Relaxed structures from a DFT study of interstitial C at the metastable form of the coincidence interface of Al-terminated θ-CuAl2(001) with Ta-terminated WC-type TaN(0001)

They can include metastable forms and reference structures, such as a clean host or a free molecule. Learned potentials proposed many of the starting structures, and made any amorphous part.

A slab (Al62CCu31N45Ta60), relaxed in r2SCAN with the first 48 atoms held:
199
Lattice="6.0007 6.0007 0 -12.0015 6.0007 0 0 0 35.87" pbc="T T F"
N 1.967 2.003 13.746
N -9.244 5.205 13.701
N -1.64 5.608 13.749
N 5.959 5.995 13.748
N -4.458 6.418 13.737
N -7.236 7.208 13.728
N -5.248 9.198 13.729
N -0.849 2.811 13.8
N -3.647 3.6 13.75
N 3.955 4.006 13.758
N -6.449 4.395 13.77
N 1.171 4.793 13.791
N 3.167 6.791 13.792
N 0.359 7.603 13.777
N -2.434 8.411 13.771
Ta -2.058 4.021 15.233
Ta -4.83 4.807 15.187
Ta -7.667 5.622 15.172
Ta -0.032 5.969 15.22
Ta -10.415 6.375 15.155
Ta -2.847 6.792 15.186
Ta 1.994 7.993 15.224
Ta -8.406 8.381 15.191
Ta -3.663 9.628 15.174
Ta -6.42 10.367 15.196
Ta -1.217 1.165 15.271
Ta 0.796 3.179 15.269
Ta 2.786 5.175 15.32
Ta -5.641 7.603 15.251
Ta -0.816 8.777 15.311
Cu -6.507 4.689 17.241
Cu -2.725 8.471 17.238
Cu -9.609 7.434 17.337
Cu -5.468 11.582 17.341
Cu -2.266 2.542 17.418
Cu -0.575 4.23 17.422
Al -4.4 3.554 17.631
Al -8.997 4.958 17.6
Al -4.42 6.395 17.588
Al -1.588 6.365 17.612
Al 1.157 6.792 17.597
Al -7.696 9.639 17.56
Al -7.13 7.01 17.697
Al -5.054 9.099 17.7
Al 0.059 1.906 17.804
Al 1.781 4.058 17.799
Al 3.898 6.176 17.794
Al -0.806 8.773 18.719
Ta -1.244 1.205 6.514
Ta 0.756 3.206 6.514
Ta -2.042 4.003 6.514
Ta -4.841 4.802 6.507
Ta 2.757 5.206 6.514
Ta -7.642 5.603 6.5
Ta -0.041 6.003 6.515
Ta -10.445 6.406 6.503
Ta -2.84 6.802 6.507
Ta -5.642 7.604 6.5
Ta 1.959 8.003 6.515
Ta -8.445 8.406 6.504
Ta -0.84 8.802 6.508
Ta -3.642 9.604 6.5
Ta -6.445 10.406 6.504
N 1.955 2.007 7.98
N -0.843 2.805 7.99
N -3.642 3.603 7.987
N 3.955 4.007 7.981
N -6.442 4.402 7.979
N 1.157 4.805 7.99
N -9.245 5.205 7.973
N -1.641 5.603 7.987
N 5.955 6.007 7.98
N -4.442 6.403 7.978
N 3.157 6.805 7.991
N -7.245 7.206 7.973
N 0.359 7.604 7.988
N -2.441 8.404 7.979
N -5.245 9.206 7.974
Ta -1.239 1.2 9.416
Ta 0.762 3.2 9.416
Ta -2.037 3.998 9.415
Ta -4.837 4.797 9.406
Ta 2.762 5.2 9.417
Ta -7.637 5.598 9.396
Ta -0.036 5.998 9.416
Ta -10.44 6.4 9.399
Ta -2.836 6.798 9.406
Ta -5.637 7.599 9.397
Ta 1.964 7.998 9.416
Ta -8.439 8.401 9.401
Ta -0.836 8.798 9.41
Ta -3.637 9.599 9.396
Ta -6.439 10.401 9.402
N -9.241 5.202 10.846
N 1.957 2.007 10.859
N -0.841 2.802 10.879
N -3.64 3.599 10.87
N 3.957 4.005 10.863
N -6.441 4.398 10.861
N 1.161 4.802 10.88
N -1.638 5.602 10.87
N 5.955 6.005 10.86
N -4.441 6.402 10.858
N 3.16 6.801 10.881
N -7.241 7.203 10.851
N 0.36 7.602 10.875
N -2.436 8.402 10.862
N -5.242 9.202 10.851
Ta -1.239 1.201 12.338
Ta 0.761 3.2 12.336
Ta -2.037 3.999 12.325
Ta -4.84 4.798 12.311
Ta 2.763 5.199 12.34
Ta -7.637 5.597 12.295
Ta -0.035 6 12.329
Ta -10.441 6.402 12.293
Ta -2.837 6.801 12.311
Ta -5.639 7.6 12.303
Ta 1.962 7.997 12.33
Ta -8.439 8.402 12.305
Ta -0.837 8.799 12.333
Ta -3.636 9.598 12.295
Ta -6.441 10.4 12.306
Cu -3.444 1.906 19.344
Cu -8.834 8.343 19.338
Cu -6.393 10.77 19.313
Cu -5.941 5.187 19.449
Cu 0.04 5.396 19.353
Cu -3.212 7.885 19.434
Al -1.919 3.869 19.832
Al -10.274 6.226 19.87
Al -1.156 1.067 20.361
Al 0.887 3.109 20.387
Al -8.306 4.281 20.596
Al -5.147 9.042 20.625
Al 3.756 4.204 20.741
Al -3.865 5.826 20.706
Al 1.906 6.047 20.742
Al -7.083 7.114 20.652
Al -1.117 7.129 20.749
Al -5.162 3.09 20.751
Cu -6.063 11.157 21.647
Cu -3.087 2.154 21.702
Cu -0.187 5.048 21.72
Cu -9.184 8.035 21.69
Cu -6.132 5.107 21.83
Cu -3.143 8.1 21.793
Al 0.806 1.157 22.894
Al -1.087 3.044 22.916
Al 1.868 4.111 22.944
Al 3.856 6.085 22.908
Al -7.063 9.013 22.915
Al -4.051 10.19 22.919
Al -4.072 4.167 23.039
Al -8.18 6.049 23.002
Al -2.203 6.037 23.021
Al -5.148 7.112 22.969
Al 0.776 7.163 22.984
Al -1.126 9.099 22.986
Cu -3.122 2.09 24.121
Cu -9.132 8.098 24.114
Cu -6.14 11.106 24.056
Cu -0.16 5.086 24.165
Cu -3.128 8.107 24.194
Cu -6.143 5.111 24.259
Al -5.17 9.069 25.126
Al 3.815 4.146 25.212
Al 1.876 6.037 25.207
Al -10.097 6.056 25.223
Al -1.075 1.099 25.286
Al -5.189 3.023 25.261
Al 0.776 3.028 25.291
Al -2.174 4.146 25.279
Al -1.115 7.117 25.291
Al -8.175 4.162 25.419
Al -4.098 6.088 25.43
Al -7.122 7.144 25.362
Cu -6.097 10.927 26.531
Cu -3.213 1.944 26.622
Cu -9.136 8.125 26.594
Cu -3.162 8.156 26.602
Cu -6.091 5.096 26.661
Cu -0.096 5.137 26.8
Al -1.136 2.916 27.521
Al -3.894 4.067 27.459
Al 0.274 7.649 27.523
Al -11.059 6.878 27.644
Al -5.849 8.394 27.565
Al -3.971 10.328 27.596
Al -2.276 6.13 27.706
Cu 4.482 6.478 27.725
Al -8.154 6.24 27.828
Al 2.167 5.915 27.932
Al -7.944 9.984 27.927
Al 1.383 3.466 27.983
Al -1.402 9.416 28.458
C -6.73 5.22 28.669
Al -5.023 6.06 28.844
Al -3.588 8.146 29.174

A slab (Al62CCu31N45Ta60), relaxed in r2SCAN with the first 48 atoms held:
199
Lattice="6.0007 6.0007 0 -12.0015 6.0007 0 0 0 35.87" pbc="T T F"
N 1.967 2.003 13.746
N -9.244 5.205 13.701
N -1.64 5.608 13.749
N 5.959 5.995 13.748
N -4.458 6.418 13.737
N -7.236 7.208 13.728
N -5.248 9.198 13.729
N -0.849 2.811 13.8
N -3.647 3.6 13.75
N 3.955 4.006 13.758
N -6.449 4.395 13.77
N 1.171 4.793 13.791
N 3.167 6.791 13.792
N 0.359 7.603 13.777
N -2.434 8.411 13.771
Ta -2.058 4.021 15.233
Ta -4.83 4.807 15.187
Ta -7.667 5.622 15.172
Ta -0.032 5.969 15.22
Ta -10.415 6.375 15.155
Ta -2.847 6.792 15.186
Ta 1.994 7.993 15.224
Ta -8.406 8.381 15.191
Ta -3.663 9.628 15.174
Ta -6.42 10.367 15.196
Ta -1.217 1.165 15.271
Ta 0.796 3.179 15.269
Ta 2.786 5.175 15.32
Ta -5.641 7.603 15.251
Ta -0.816 8.777 15.311
Cu -6.507 4.689 17.241
Cu -2.725 8.471 17.238
Cu -9.609 7.434 17.337
Cu -5.468 11.582 17.341
Cu -2.266 2.542 17.418
Cu -0.575 4.23 17.422
Al -4.4 3.554 17.631
Al -8.997 4.958 17.6
Al -4.42 6.395 17.588
Al -1.588 6.365 17.612
Al 1.157 6.792 17.597
Al -7.696 9.639 17.56
Al -7.13 7.01 17.697
Al -5.054 9.099 17.7
Al 0.059 1.906 17.804
Al 1.781 4.058 17.799
Al 3.898 6.176 17.794
Al -0.806 8.773 18.719
Ta -1.244 1.205 6.514
Ta 0.756 3.206 6.513
Ta -2.041 4.003 6.514
Ta -4.841 4.802 6.507
Ta 2.757 5.206 6.514
Ta -7.642 5.603 6.5
Ta -0.041 6.003 6.515
Ta -10.445 6.406 6.503
Ta -2.84 6.802 6.507
Ta -5.642 7.604 6.5
Ta 1.959 8.003 6.515
Ta -8.445 8.406 6.504
Ta -0.84 8.802 6.508
Ta -3.642 9.604 6.5
Ta -6.445 10.406 6.504
N 1.955 2.007 7.98
N -0.843 2.805 7.99
N -3.642 3.602 7.987
N 3.955 4.007 7.981
N -6.442 4.402 7.979
N 1.157 4.805 7.99
N -9.245 5.205 7.973
N -1.641 5.603 7.987
N 5.955 6.007 7.98
N -4.442 6.403 7.978
N 3.157 6.805 7.99
N -7.245 7.206 7.973
N 0.358 7.604 7.988
N -2.441 8.404 7.979
N -5.245 9.206 7.973
Ta -1.239 1.199 9.416
Ta 0.762 3.2 9.416
Ta -2.037 3.998 9.415
Ta -4.837 4.797 9.405
Ta 2.762 5.2 9.417
Ta -7.637 5.598 9.396
Ta -0.036 5.998 9.416
Ta -10.44 6.4 9.399
Ta -2.836 6.798 9.405
Ta -5.637 7.599 9.397
Ta 1.964 7.998 9.416
Ta -8.439 8.401 9.401
Ta -0.836 8.798 9.409
Ta -3.637 9.599 9.396
Ta -6.439 10.401 9.402
N -9.241 5.201 10.846
N 1.957 2.006 10.859
N -0.841 2.802 10.879
N -3.64 3.599 10.87
N 3.957 4.005 10.863
N -6.441 4.398 10.861
N 1.161 4.802 10.88
N -1.638 5.602 10.87
N 5.956 6.005 10.86
N -4.441 6.402 10.858
N 3.16 6.801 10.881
N -7.241 7.203 10.851
N 0.36 7.602 10.875
N -2.436 8.402 10.861
N -5.242 9.202 10.851
Ta -1.239 1.201 12.337
Ta 0.761 3.2 12.336
Ta -2.037 3.998 12.325
Ta -4.84 4.797 12.311
Ta 2.763 5.2 12.34
Ta -7.637 5.597 12.295
Ta -0.035 6 12.329
Ta -10.441 6.402 12.293
Ta -2.836 6.801 12.31
Ta -5.639 7.6 12.303
Ta 1.962 7.997 12.33
Ta -8.439 8.402 12.305
Ta -0.837 8.799 12.333
Ta -3.636 9.598 12.295
Ta -6.441 10.401 12.306
Cu -3.428 1.887 19.343
Cu -8.823 8.34 19.332
Cu -6.389 10.777 19.314
Cu -5.935 5.189 19.43
Cu 0.034 5.396 19.36
Cu -3.203 7.886 19.44
Al -1.923 3.861 19.839
Al -10.269 6.224 19.891
Al -1.14 1.056 20.372
Al 0.89 3.111 20.384
Al -8.317 4.267 20.599
Al -7.066 7.116 20.644
Al -5.152 9.039 20.615
Al -5.145 3.079 20.729
Al 3.765 4.195 20.741
Al -3.874 5.831 20.701
Al 1.912 6.031 20.742
Al -1.112 7.133 20.765
Cu -3.065 2.137 21.7
Cu -0.191 5.042 21.731
Cu -9.182 8.027 21.672
Cu -6.059 11.145 21.662
Cu -6.151 5.081 21.793
Cu -3.154 8.082 21.805
Al 0.822 1.149 22.895
Al -1.056 3.04 22.935
Al 1.881 4.101 22.941
Al 3.875 6.067 22.926
Al -7.06 9.013 22.907
Al -4.058 10.175 22.92
Al -4.065 4.164 22.99
Al -8.186 6.028 22.966
Al -5.174 7.066 22.96
Al 0.806 7.14 22.979
Al -1.13 9.06 22.982
Al -2.205 6.02 23.051
Cu -3.06 2.088 24.112
Cu -9.132 8.08 24.096
Cu -6.119 11.1 24.083
Cu -6.179 5.051 24.24
Cu -0.159 5.082 24.18
Cu -3.156 8.088 24.201
Al -5.216 9.051 25.131
Al -5.081 2.993 25.156
Al 3.853 4.094 25.229
Al -10.047 6.043 25.244
Al 1.904 5.988 25.194
Al -1.033 1.118 25.31
Al 0.864 3.02 25.304
Al -4.18 6.001 25.349
Al -7.105 7.098 25.263
Al -1.107 7.167 25.299
Al -2.128 4.149 25.383
Al -2.224 10.078 25.421
Cu -3.204 1.872 26.568
Cu -3.427 8.031 26.603
Cu -8.989 8.081 26.637
Cu -6.095 10.955 26.563
Cu -6.1 4.639 26.759
Cu 0.014 5.153 26.779
Al -3.79 4.068 27.513
C -1.88 4.553 27.488
Al 0.391 7.822 27.458
Al -8.012 6.019 27.622
Al -11.036 6.917 27.644
Al -6.131 8.464 27.565
Al -1.044 2.825 27.703
Cu 4.472 6.498 27.744
Al -4.046 10.298 27.696
Al -2.104 6.461 27.907
Al 1.506 3.462 27.958
Al 4.022 4.125 28.023
Al 2.129 5.984 27.989
Al -1.667 9.24 28.137
Al -5.004 6.276 28.197
Al -3.741 8.202 29.348

A slab (Al62CCu31N45Ta60), relaxed in r2SCAN with the first 48 atoms held:
199
Lattice="6.0007 6.0007 0 -12.0015 6.0007 0 0 0 35.87" pbc="T T F"
N 1.967 2.003 13.746
N -9.244 5.205 13.701
N -1.64 5.608 13.749
N 5.959 5.995 13.748
N -4.458 6.418 13.737
N -7.236 7.208 13.728
N -5.248 9.198 13.729
N -0.849 2.811 13.8
N -3.647 3.6 13.75
N 3.955 4.006 13.758
N -6.449 4.395 13.77
N 1.171 4.793 13.791
N 3.167 6.791 13.792
N 0.359 7.603 13.777
N -2.434 8.411 13.771
Ta -2.058 4.021 15.233
Ta -4.83 4.807 15.187
Ta -7.667 5.622 15.172
Ta -0.032 5.969 15.22
Ta -10.415 6.375 15.155
Ta -2.847 6.792 15.186
Ta 1.994 7.993 15.224
Ta -8.406 8.381 15.191
Ta -3.663 9.628 15.174
Ta -6.42 10.367 15.196
Ta -1.217 1.165 15.271
Ta 0.796 3.179 15.269
Ta 2.786 5.175 15.32
Ta -5.641 7.603 15.251
Ta -0.816 8.777 15.311
Cu -6.507 4.689 17.241
Cu -2.725 8.471 17.238
Cu -9.609 7.434 17.337
Cu -5.468 11.582 17.341
Cu -2.266 2.542 17.418
Cu -0.575 4.23 17.422
Al -4.4 3.554 17.631
Al -8.997 4.958 17.6
Al -4.42 6.395 17.588
Al -1.588 6.365 17.612
Al 1.157 6.792 17.597
Al -7.696 9.639 17.56
Al -7.13 7.01 17.697
Al -5.054 9.099 17.7
Al 0.059 1.906 17.804
Al 1.781 4.058 17.799
Al 3.898 6.176 17.794
Al -0.806 8.773 18.719
Ta -1.244 1.205 6.514
Ta 0.756 3.206 6.514
Ta -2.042 4.003 6.514
Ta -4.841 4.802 6.507
Ta 2.757 5.206 6.514
Ta -7.642 5.603 6.5
Ta -0.041 6.003 6.515
Ta -10.445 6.406 6.503
Ta -2.84 6.802 6.507
Ta -5.642 7.604 6.5
Ta 1.959 8.003 6.515
Ta -8.445 8.406 6.504
Ta -0.84 8.802 6.508
Ta -3.642 9.604 6.5
Ta -6.445 10.406 6.504
N 1.955 2.007 7.98
N -0.843 2.805 7.99
N -3.642 3.603 7.987
N 3.955 4.007 7.981
N -6.442 4.402 7.979
N 1.157 4.805 7.99
N -9.245 5.205 7.973
N -1.641 5.603 7.987
N 5.955 6.007 7.98
N -4.442 6.403 7.978
N 3.157 6.805 7.991
N -7.245 7.206 7.973
N 0.358 7.604 7.988
N -2.441 8.404 7.979
N -5.245 9.206 7.974
Ta -1.239 1.199 9.416
Ta 0.762 3.2 9.416
Ta -2.037 3.998 9.415
Ta -4.837 4.797 9.405
Ta 2.762 5.2 9.417
Ta -7.637 5.598 9.396
Ta -0.036 5.998 9.416
Ta -10.44 6.4 9.399
Ta -2.836 6.798 9.405
Ta -5.637 7.599 9.397
Ta 1.964 7.998 9.416
Ta -8.439 8.401 9.401
Ta -0.836 8.798 9.409
Ta -3.637 9.599 9.396
Ta -6.439 10.401 9.402
N -9.241 5.202 10.846
N 1.957 2.007 10.859
N -0.841 2.802 10.879
N -3.64 3.599 10.87
N 3.957 4.005 10.863
N -6.441 4.397 10.861
N 1.161 4.802 10.88
N -1.638 5.601 10.87
N 5.956 6.005 10.86
N -4.441 6.402 10.858
N 3.16 6.801 10.881
N -7.241 7.203 10.851
N 0.36 7.602 10.875
N -2.437 8.402 10.861
N -5.242 9.202 10.851
Ta -1.239 1.201 12.338
Ta 0.761 3.2 12.337
Ta -2.037 3.998 12.325
Ta -4.84 4.797 12.311
Ta 2.763 5.199 12.34
Ta -7.637 5.597 12.295
Ta -0.035 6 12.329
Ta -10.441 6.402 12.293
Ta -2.837 6.801 12.311
Ta -5.639 7.6 12.303
Ta 1.962 7.997 12.33
Ta -8.439 8.402 12.305
Ta -0.837 8.799 12.333
Ta -3.636 9.598 12.295
Ta -6.44 10.401 12.306
Cu -3.448 1.915 19.344
Cu -8.829 8.35 19.315
Cu -6.371 10.774 19.323
Cu -5.905 5.181 19.428
Cu 0.05 5.406 19.358
Cu -3.208 7.903 19.454
Al -1.914 3.879 19.822
Al -10.258 6.22 19.895
Al -1.146 1.065 20.369
Al 0.881 3.119 20.391
Al -8.309 4.249 20.603
Al -7.074 7.114 20.615
Al -5.146 9.034 20.637
Al 3.76 4.208 20.719
Al -3.858 5.842 20.728
Al 1.919 6.06 20.75
Al -5.177 3.073 20.767
Al -1.13 7.135 20.77
Cu -9.184 8.032 21.639
Cu -3.07 2.171 21.692
Cu -0.176 5.08 21.726
Cu -6.059 11.134 21.674
Cu -6.138 5.112 21.782
Cu -3.158 8.107 21.848
Al 0.812 1.163 22.836
Al -1.046 3.068 22.884
Al 1.885 4.146 22.922
Al -8.229 6.025 22.91
Al 3.873 6.104 22.913
Al -7.061 9.034 22.89
Al -4.085 4.205 23.034
Al -5.167 7.114 22.962
Al 0.78 7.199 23.004
Al -1.146 9.104 23.006
Al -4.091 10.117 23.028
Al -2.173 6.096 23.084
Cu -3.113 2.132 24.082
Cu -9.162 8.116 24.057
Cu -6.114 11.091 24.08
Cu -6.158 5.104 24.196
Cu -0.126 5.124 24.173
Cu -3.203 8.101 24.302
Al 3.779 4.206 25.122
Al -7.124 7.187 25.08
Al -1.039 1.226 25.243
Al -2.21 4.201 25.179
Al -10.075 6.106 25.172
Al -5.176 3.095 25.328
Al 0.88 3.12 25.283
Al 1.905 6.164 25.3
Al -8.217 4.146 25.355
Al -1.033 7.166 25.41
Al -4.194 6.099 25.471
Al -5.215 9.091 25.608
Cu -3.107 2.225 26.53
Cu -6.089 11.256 26.476
Cu -8.958 8.219 26.635
Cu -6.255 5.259 26.694
Cu -3.049 7.978 26.71
Cu 0.056 5.287 26.779
Al 0.887 1.235 27.519
Al -1.012 3.143 27.488
Al -2.3 5.606 27.505
Al -8.645 5.87 27.483
Al -6.579 7.718 27.565
C -5.871 9.555 27.648
Cu 4.46 6.765 27.735
Al -4.651 3.493 27.931
Al 1.612 3.761 27.891
Al 4.226 4.282 27.852
Al -1.373 9.422 27.853
Al 2.095 6.425 28.08
Al -4.053 9.749 28.289
Al -4.678 6.119 28.445
Al -0.317 7.138 28.636
Al -2.777 7.648 29.371

A slab (Al62Cu31N45Ta60), relaxed in r2SCAN with the first 48 atoms held:
198
Lattice="6.0007 6.0007 0 -12.0015 6.0007 0 0 0 35.87" pbc="T T F"
N 1.967 2.003 13.746
N -9.244 5.205 13.701
N -1.64 5.608 13.749
N 5.959 5.995 13.748
N -4.458 6.418 13.737
N -7.236 7.208 13.728
N -5.248 9.198 13.729
N -0.849 2.811 13.8
N -3.647 3.6 13.75
N 3.955 4.006 13.758
N -6.449 4.395 13.77
N 1.171 4.793 13.791
N 3.167 6.791 13.792
N 0.359 7.603 13.777
N -2.434 8.411 13.771
Ta -2.058 4.021 15.233
Ta -4.83 4.807 15.187
Ta -7.667 5.622 15.172
Ta -0.032 5.969 15.22
Ta -10.415 6.375 15.155
Ta -2.847 6.792 15.186
Ta 1.994 7.993 15.224
Ta -8.406 8.381 15.191
Ta -3.663 9.628 15.174
Ta -6.42 10.367 15.196
Ta -1.217 1.165 15.271
Ta 0.796 3.179 15.269
Ta 2.786 5.175 15.32
Ta -5.641 7.603 15.251
Ta -0.816 8.777 15.311
Cu -6.507 4.689 17.241
Cu -2.725 8.471 17.238
Cu -9.609 7.434 17.337
Cu -5.468 11.582 17.341
Cu -2.266 2.542 17.418
Cu -0.575 4.23 17.422
Al -4.4 3.554 17.631
Al -8.997 4.958 17.6
Al -4.42 6.395 17.588
Al -1.588 6.365 17.612
Al 1.157 6.792 17.597
Al -7.696 9.639 17.56
Al -7.13 7.01 17.697
Al -5.054 9.099 17.7
Al 0.059 1.906 17.804
Al 1.781 4.058 17.799
Al 3.898 6.176 17.794
Al -0.806 8.773 18.719
Ta -1.244 1.205 6.514
Ta 0.756 3.206 6.513
Ta -2.042 4.003 6.514
Ta -4.841 4.802 6.507
Ta 2.757 5.206 6.514
Ta -7.642 5.603 6.5
Ta -0.041 6.003 6.515
Ta -10.445 6.406 6.503
Ta -2.84 6.802 6.507
Ta -5.642 7.604 6.5
Ta 1.959 8.003 6.515
Ta -8.445 8.406 6.504
Ta -0.84 8.802 6.508
Ta -3.642 9.604 6.5
Ta -6.445 10.406 6.504
N 1.955 2.007 7.98
N -0.843 2.804 7.989
N -3.642 3.603 7.987
N 3.955 4.007 7.981
N -6.442 4.402 7.979
N 1.157 4.805 7.99
N -9.245 5.205 7.973
N -1.641 5.603 7.987
N 5.955 6.007 7.98
N -4.442 6.403 7.978
N 3.157 6.805 7.99
N -7.245 7.206 7.973
N 0.358 7.604 7.988
N -2.441 8.404 7.979
N -5.245 9.206 7.973
Ta -1.239 1.2 9.416
Ta 0.762 3.2 9.416
Ta -2.037 3.998 9.415
Ta -4.837 4.797 9.405
Ta 2.762 5.2 9.417
Ta -7.637 5.598 9.396
Ta -0.036 5.998 9.416
Ta -10.44 6.4 9.399
Ta -2.836 6.798 9.405
Ta -5.637 7.599 9.397
Ta 1.964 7.998 9.416
Ta -8.439 8.401 9.401
Ta -0.836 8.798 9.409
Ta -3.637 9.599 9.396
Ta -6.439 10.401 9.402
N -9.241 5.202 10.846
N 1.957 2.007 10.859
N -0.841 2.802 10.879
N -3.64 3.599 10.87
N 3.957 4.005 10.863
N -6.441 4.398 10.861
N 1.161 4.802 10.88
N -1.638 5.602 10.87
N 5.956 6.005 10.86
N -4.441 6.402 10.858
N 3.16 6.801 10.881
N -7.241 7.203 10.851
N 0.36 7.602 10.875
N -2.436 8.402 10.861
N -5.242 9.202 10.851
Ta -1.239 1.201 12.338
Ta 0.761 3.2 12.336
Ta -2.037 3.998 12.325
Ta -4.84 4.798 12.311
Ta 2.763 5.199 12.34
Ta -7.637 5.597 12.295
Ta -0.035 6 12.329
Ta -10.441 6.402 12.293
Ta -2.837 6.801 12.311
Ta -5.639 7.6 12.303
Ta 1.962 7.997 12.33
Ta -8.439 8.402 12.305
Ta -0.837 8.799 12.333
Ta -3.636 9.598 12.295
Ta -6.441 10.401 12.306
Cu -8.843 8.352 19.325
Cu -6.38 10.78 19.322
Cu -3.443 1.897 19.354
Cu -5.893 5.191 19.427
Cu 0.052 5.398 19.36
Cu -3.219 7.873 19.436
Al -1.896 3.849 19.825
Al -10.262 6.222 19.889
Al -1.151 1.051 20.382
Al 0.889 3.116 20.393
Al -8.311 4.256 20.587
Al -7.101 7.115 20.616
Al -5.154 9.045 20.623
Al 3.771 4.194 20.744
Al -3.831 5.799 20.729
Al -5.172 3.074 20.758
Al 1.918 6.037 20.762
Al -1.12 7.129 20.757
Cu -3.078 2.148 21.714
Cu -0.186 5.052 21.732
Cu -9.199 8.029 21.669
Cu -6.063 11.14 21.68
Cu -6.152 5.119 21.777
Cu -3.165 8.105 21.795
Al 0.821 1.125 22.908
Al -1.062 3.034 22.94
Al 1.874 4.122 22.95
Al -8.226 6.046 22.946
Al 3.871 6.075 22.943
Al -7.091 9.045 22.927
Al -4.095 4.173 23.04
Al -5.184 7.138 22.951
Al 0.776 7.169 23.007
Al -1.134 9.096 22.966
Al -4.096 10.154 22.985
Al -2.196 6.055 23.05
Cu -3.132 2.094 24.111
Cu -9.171 8.1 24.111
Cu -6.128 11.093 24.145
Cu -6.161 5.122 24.177
Cu -0.148 5.105 24.167
Cu -3.154 8.089 24.197
Al 3.805 4.147 25.177
Al -7.147 7.168 25.214
Al -1.089 1.128 25.314
Al 0.786 3.05 25.299
Al -5.215 3.055 25.302
Al -8.216 4.155 25.341
Al -2.216 4.173 25.28
Al -10.119 6.062 25.289
Al 1.879 6.067 25.349
Al -5.184 9.049 25.311
Al -4.132 6.066 25.386
Al -1.067 7.166 25.378
Cu -3.202 2.122 26.534
Cu -6.188 5.188 26.618
Cu -3.111 8.06 26.601
Cu -0.144 5.176 26.679
Cu -9.136 8.23 26.692
Cu -6.171 10.975 26.71
Al -8.342 6.026 27.494
Al -6.67 8.471 27.496
Al 0.787 1.087 27.566
Al -1.261 3.124 27.607
Al -4.238 4.038 27.639
Al -2.329 5.842 27.642
Al -1.011 9.134 27.563
Al -4.035 10.071 27.727
Cu 4.342 6.716 27.779
Al 3.691 4.434 27.891
Al 1.26 3.683 27.979
Al 1.841 6.421 28.088
Al -4.834 6.729 28.059
Al -0.434 6.999 29.058
Al -2.862 8.02 29.257
